Relaxed point defects in SrCa3O4 (Pm-3m)

Each is one defect in a periodic cell, named by the atoms that it adds and removes. Nearby atoms may have rearranged, and its site needn't be the most stable one. Unless it was free, the lattice is the bulk crystal's, which may come from another functional.

One interstitial H atom (Ca24HO32Sr8, charge +1), loosely relaxed in r2SCAN:
65
Lattice="9.802 0 0 0 9.802 0 0 0 9.802" pbc="T T T"
Sr 0.014 4.878 0.021
O 2.461 4.853 0.049
Sr 4.904 4.896 0.004
O 7.357 4.878 0.022
O 0.012 7.339 0.023
O 4.902 7.344 0.011
Ca 7.36 7.333 0.006
O 7.352 9.797 0.012
Sr 9.801 9.794 0.005
O 0.056 2.435 0.064
H 1.877 2.986 1.926
Ca 4.959 2.457 2.443
Ca 2.436 9.733 2.443
O 4.87 0.02 2.451
O 2.456 2.442 2.452
O 7.312 2.438 2.461
Ca 9.605 2.404 2.496
O 0.064 4.83 2.464
O 4.9 4.912 2.46
Ca 7.336 4.913 2.461
Ca 2.492 5.077 2.497
O 7.357 7.338 2.464
O 2.455 7.377 2.46
Ca 4.931 7.367 2.457
Ca 9.783 7.359 2.461
Ca 7.326 9.761 2.46
O 9.781 9.798 2.462
O 2.444 0.022 4.879
O 4.87 2.449 4.879
Ca 7.326 2.44 4.941
O 9.78 2.437 4.904
Sr -0.001 4.894 4.907
O 2.456 4.913 4.902
Sr 4.909 4.901 4.915
O 7.353 4.887 4.903
O 0.001 7.343 4.906
O 4.896 7.35 4.902
Ca 7.351 7.34 4.928
Ca 2.449 7.366 4.938
Sr 4.898 9.797 4.905
O 7.345 9.798 4.903
Sr 9.792 9.785 4.917
Ca 2.437 2.457 4.968
O 2.455 2.44 7.325
Ca 4.931 2.442 7.336
Ca 9.783 2.438 7.345
Ca 2.449 9.765 7.337
O 7.356 2.435 7.362
O 0.012 4.877 7.362
Ca 2.452 4.915 7.352
O 4.902 4.889 7.359
Ca 7.36 4.893 7.368
O 2.451 7.342 7.36
Ca 4.915 7.343 7.359
O 7.354 7.332 7.368
Ca 9.792 7.333 7.368
O 0.002 9.795 7.359
O 4.897 9.8 7.352
Ca 7.351 9.773 7.361
Ca 2.49 2.405 9.629
O 4.898 2.44 9.791
Ca 7.338 2.438 9.787
Ca 2.452 7.351 9.786
O 2.455 9.8 9.79
Sr 4.908 9.787 9.8

One interstitial H atom (Ca24HO32Sr8, charge -1), relaxed in r2SCAN:
65
Lattice="9.802 0 0 0 9.802 0 0 0 9.802" pbc="T T T"
Sr 0.043 0.043 0.043
Ca 2.435 2.435 0.025
O 4.88 2.444 0.003
O 2.445 4.878 0.004
Sr 4.894 4.893 0.003
H 1.318 1.308 1.317
Ca 2.435 0.023 2.435
O 4.879 0.003 2.444
Ca 0.021 2.434 2.436
O 7.366 2.445 2.446
O 0.004 4.877 2.444
Ca 7.356 4.895 2.44
O 7.323 7.32 2.449
Ca 9.782 7.339 2.447
O 2.448 7.366 2.446
Ca 4.898 7.354 2.44
Ca 7.341 9.78 2.447
Ca 4.921 2.467 2.466
Ca 2.468 4.919 2.466
O 4.945 4.943 2.45
O 9.633 9.632 2.52
O 2.651 2.647 2.646
O 2.444 0.004 4.876
Sr 4.894 0.002 4.894
O 0.005 2.443 4.877
O 4.945 2.45 4.943
Ca 7.356 2.44 4.896
Ca 2.468 2.466 4.918
Sr 0.004 4.893 4.893
O 2.451 4.942 4.943
Sr 4.898 4.897 4.898
O 7.353 4.901 4.901
Ca 7.35 7.348 4.897
O 9.795 7.338 4.916
Ca 2.441 7.353 4.895
O 4.902 7.352 4.901
O 7.339 9.793 4.916
Sr 9.795 9.794 4.903
O 7.323 2.449 7.32
Ca 9.784 2.446 7.339
Ca 7.35 4.897 7.349
O 9.795 4.916 7.338
O 2.451 7.32 7.32
Ca 4.898 7.349 7.349
O 7.345 7.343 7.343
Ca 2.448 9.781 7.34
O 4.918 9.793 7.338
O 2.448 2.445 7.365
Ca 4.897 2.44 7.355
Ca 2.441 4.894 7.355
O 4.902 4.901 7.352
Ca 9.799 7.359 7.359
Ca 7.36 9.797 7.359
O 9.793 9.791 7.352
O 9.633 2.52 9.631
O 2.521 9.633 9.632
Ca 7.341 2.446 9.779
O 7.339 4.915 9.793
Sr 9.796 4.902 9.795
Ca 2.449 7.341 9.78
O 4.918 7.338 9.793
Ca 7.361 7.358 9.797
O 9.792 7.352 9.79
Sr 4.903 9.795 9.795
O 7.353 9.79 9.79
